Relaxed crystal structures

Cu7CdIn8Te16 (I-4), relaxed in HSEsol:
{"group": "I-4", "cell": {"a": 8.809, "c": 24.986}, "sites": [["Cu", "2a", 0, 0, 0], ["Cu", "2b", 0, 0, 0.5], ["Cu", "2c", 0, 0.5, 0.25], ["Cu", "8g", 0.2449, 0.253, 0.1227], ["Cd", "2d", 0, 0.5, 0.75], ["In", "4e", 0, 0, 0.2438], ["In", "4f", 0, 0.5, 0.5021], ["In", "8g", 0.2431, 0.7471, 0.1222], ["Te", "8g", 0.0135, 0.2467, 0.6823], ["Te", "8g", 0.0154, 0.2749, 0.1858], ["Te", "8g", 0.0152, 0.7635, 0.4401], ["Te", "8g", 0.0157, 0.7669, 0.9374]]}

PbCu7In8Te16 (I-4), relaxed in HSEsol:
{"group": "I-4", "cell": {"a": 8.843, "c": 25.261}, "sites": [["Pb", "2a", 0, 0, 0], ["Cu", "2b", 0, 0, 0.5], ["Cu", "2c", 0, 0.5, 0.25], ["Cu", "2d", 0, 0.5, 0.75], ["Cu", "8g", 0.2346, 0.2451, 0.3707], ["In", "4e", 0, 0, 0.2441], ["In", "4f", 0, 0.5, 0.0044], ["In", "8g", 0.2386, 0.759, 0.3702], ["Te", "8g", 0.0134, 0.2256, 0.4365], ["Te", "8g", 0.0133, 0.7298, 0.1866], ["Te", "8g", 0.0149, 0.2712, 0.9246], ["Te", "8g", 0.0175, 0.7416, 0.693]]}

NaCu7In8Te16 (I-4), relaxed in HSEsol:
{"group": "I-4", "cell": {"a": 8.804, "c": 24.946}, "sites": [["Na", "2a", 0, 0, 0], ["Cu", "2b", 0, 0, 0.5], ["Cu", "2c", 0, 0.5, 0.25], ["Cu", "2d", 0, 0.5, 0.75], ["Cu", "8g", 0.2387, 0.2459, 0.3721], ["In", "4e", 0, 0, 0.2455], ["In", "4f", 0, 0.5, 0.5011], ["In", "8g", 0.2437, 0.2439, 0.6271], ["Te", "8g", 0.0127, 0.7315, 0.1865], ["Te", "8g", 0.014, 0.2354, 0.4383], ["Te", "8g", 0.0155, 0.7413, 0.691], ["Te", "8g", 0.0162, 0.2567, 0.9288]]}

Cu7AuIn8Te16 (I-4), relaxed in HSEsol:
{"group": "I-4", "cell": {"a": 8.771, "c": 24.761}, "sites": [["Cu", "2a", 0, 0, 0], ["Cu", "2b", 0, 0, 0.5], ["Cu", "2c", 0, 0.5, 0.25], ["Cu", "8g", 0.244, 0.2526, 0.1235], ["Au", "2d", 0, 0.5, 0.75], ["In", "4e", 0, 0, 0.2501], ["In", "4f", 0, 0.5, 0.502], ["In", "8g", 0.2481, 0.7486, 0.1245], ["Te", "8g", 0.0143, 0.2649, 0.1878], ["Te", "8g", 0.0139, 0.7623, 0.439], ["Te", "8g", 0.0146, 0.7665, 0.937], ["Te", "8g", 0.0172, 0.2557, 0.6839]]}

Cu7In8GeTe16 (I-4), no spin, relaxed in HSEsol:
{"group": "I-4", "cell": {"a": 8.804, "c": 25.134}, "sites": [["Ge", "2a", 0, 0, 0], ["Cu", "2b", 0, 0, 0.5], ["Cu", "2c", 0, 0.5, 0.25], ["Cu", "2d", 0, 0.5, 0.75], ["Cu", "8g", 0.2397, 0.2473, 0.3724], ["In", "4e", 0, 0, 0.2471], ["In", "4f", 0, 0.5, 0.0031], ["In", "8g", 0.2413, 0.7544, 0.3712], ["Te", "8g", 0.0147, 0.2299, 0.4371], ["Te", "8g", 0.0158, 0.7322, 0.1875], ["Te", "8g", 0.0152, 0.2561, 0.9296], ["Te", "8g", 0.0179, 0.7382, 0.6906]]}

AgCu7In8Te16 (I-4), relaxed in HSEsol:
{"group": "I-4", "cell": {"a": 8.771, "c": 24.819}, "sites": [["Ag", "2a", 0, 0, 0], ["Cu", "2b", 0, 0, 0.5], ["Cu", "2c", 0, 0.5, 0.25], ["Cu", "2d", 0, 0.5, 0.75], ["Cu", "8g", 0.2438, 0.2474, 0.3733], ["In", "4e", 0, 0, 0.2477], ["In", "4f", 0, 0.5, 0.5002], ["In", "8g", 0.2472, 0.2472, 0.6259], ["Te", "8g", 0.0144, 0.2351, 0.4379], ["Te", "8g", 0.0138, 0.7333, 0.1869], ["Te", "8g", 0.0146, 0.7382, 0.6893], ["Te", "8g", 0.0165, 0.2466, 0.9332]]}

AgCu7In8Te16 (I-4), relaxed in r2SCANh:
{"group": "I-4", "cell": {"a": 8.86, "c": 24.969}, "sites": [["Ag", "2a", 0, 0, 0], ["Cu", "2b", 0, 0, 0.5], ["Cu", "2c", 0, 0.5, 0.25], ["Cu", "2d", 0, 0.5, 0.75], ["Cu", "8g", 0.2437, 0.2472, 0.3732], ["In", "4e", 0, 0, 0.2475], ["In", "4f", 0, 0.5, 0.5002], ["In", "8g", 0.247, 0.7528, 0.3741], ["Te", "8g", 0.0142, 0.7328, 0.1869], ["Te", "8g", 0.0149, 0.2348, 0.4378], ["Te", "8g", 0.0148, 0.7382, 0.6894], ["Te", "8g", 0.0166, 0.247, 0.9329]]}

Cu7HgIn8Te16 (I-4), relaxed in HSEsol:
{"group": "I-4", "cell": {"a": 8.807, "c": 25.027}, "sites": [["Cu", "2a", 0, 0, 0], ["Cu", "2b", 0, 0, 0.5], ["Cu", "2c", 0, 0.5, 0.25], ["Cu", "8g", 0.2426, 0.2529, 0.1238], ["Hg", "2d", 0, 0.5, 0.75], ["In", "4e", 0, 0, 0.2476], ["In", "4f", 0, 0.5, 0.503], ["In", "8g", 0.2433, 0.7474, 0.1212], ["Te", "8g", 0.013, 0.2679, 0.1871], ["Te", "8g", 0.014, 0.2479, 0.6815], ["Te", "8g", 0.0174, 0.7617, 0.4401], ["Te", "8g", 0.0176, 0.7682, 0.9373]]}

Cu7In8SnTe16 (I-4), relaxed in HSEsol:
{"group": "I-4", "cell": {"a": 8.828, "c": 25.288}, "sites": [["Cu", "2a", 0, 0, 0], ["Cu", "2b", 0, 0, 0.5], ["Cu", "2c", 0, 0.5, 0.25], ["Cu", "8g", 0.2353, 0.2543, 0.121], ["In", "4e", 0, 0, 0.2456], ["In", "4f", 0, 0.5, 0.5055], ["In", "8g", 0.239, 0.7413, 0.1202], ["Sn", "2d", 0, 0.5, 0.75], ["Te", "8g", 0.0133, 0.2743, 0.1864], ["Te", "8g", 0.0134, 0.77, 0.9367], ["Te", "8g", 0.0148, 0.2314, 0.6753], ["Te", "8g", 0.018, 0.759, 0.4427]]}

LiCu7In8Te16 (I-4), relaxed in HSEsol:
{"group": "I-4", "cell": {"a": 8.755, "c": 24.79}, "sites": [["Li", "2a", 0, 0, 0], ["Cu", "2b", 0, 0, 0.5], ["Cu", "2c", 0, 0.5, 0.25], ["Cu", "2d", 0, 0.5, 0.75], ["Cu", "8g", 0.2467, 0.2483, 0.374], ["In", "4e", 0, 0, 0.2485], ["In", "4f", 0, 0.5, 0.5003], ["In", "8g", 0.2477, 0.7522, 0.3743], ["Te", "8g", 0.0143, 0.7339, 0.1871], ["Te", "8g", 0.0148, 0.2352, 0.4377], ["Te", "8g", 0.0148, 0.2425, 0.9347], ["Te", "8g", 0.015, 0.7372, 0.6887]]}

Cu7MgIn8Te16 (I-4), relaxed in HSEsol:
{"group": "I-4", "cell": {"a": 8.798, "c": 24.99}, "sites": [["Cu", "2a", 0, 0, 0], ["Cu", "2b", 0, 0, 0.5], ["Cu", "2c", 0, 0.5, 0.25], ["Cu", "8g", 0.2443, 0.2524, 0.1233], ["Mg", "2d", 0, 0.5, 0.75], ["In", "4e", 0, 0, 0.2463], ["In", "4f", 0, 0.5, 0.5018], ["In", "8g", 0.2424, 0.7482, 0.1218], ["Te", "8g", 0.0138, 0.2499, 0.6827], ["Te", "8g", 0.0158, 0.2699, 0.1869], ["Te", "8g", 0.0164, 0.7637, 0.4395], ["Te", "8g", 0.0174, 0.7673, 0.9377]]}

PbTe (F-43m), no spin, relaxed in HSEsol:
{"group": "F-43m", "cell": {"a": 7.202}, "sites": [["Pb", "4a", 0, 0, 0], ["Te", "4c", 0.25, 0.25, 0.25]]}

SnTe (F-43m), no spin, relaxed in HSEsol:
{"group": "F-43m", "cell": {"a": 7.094}, "sites": [["Sn", "4a", 0, 0, 0], ["Te", "4c", 0.25, 0.25, 0.25]]}

PbTe (Fm-3m), no spin, relaxed in HSEsol:
{"group": "Fm-3m", "cell": {"a": 6.437}, "sites": [["Pb", "4a", 0, 0, 0], ["Te", "4b", 0.5, 0.5, 0.5]]}

SnTe (Fm-3m), no spin, relaxed in HSEsol:
{"group": "Fm-3m", "cell": {"a": 6.283}, "sites": [["Sn", "4a", 0, 0, 0], ["Te", "4b", 0.5, 0.5, 0.5]]}
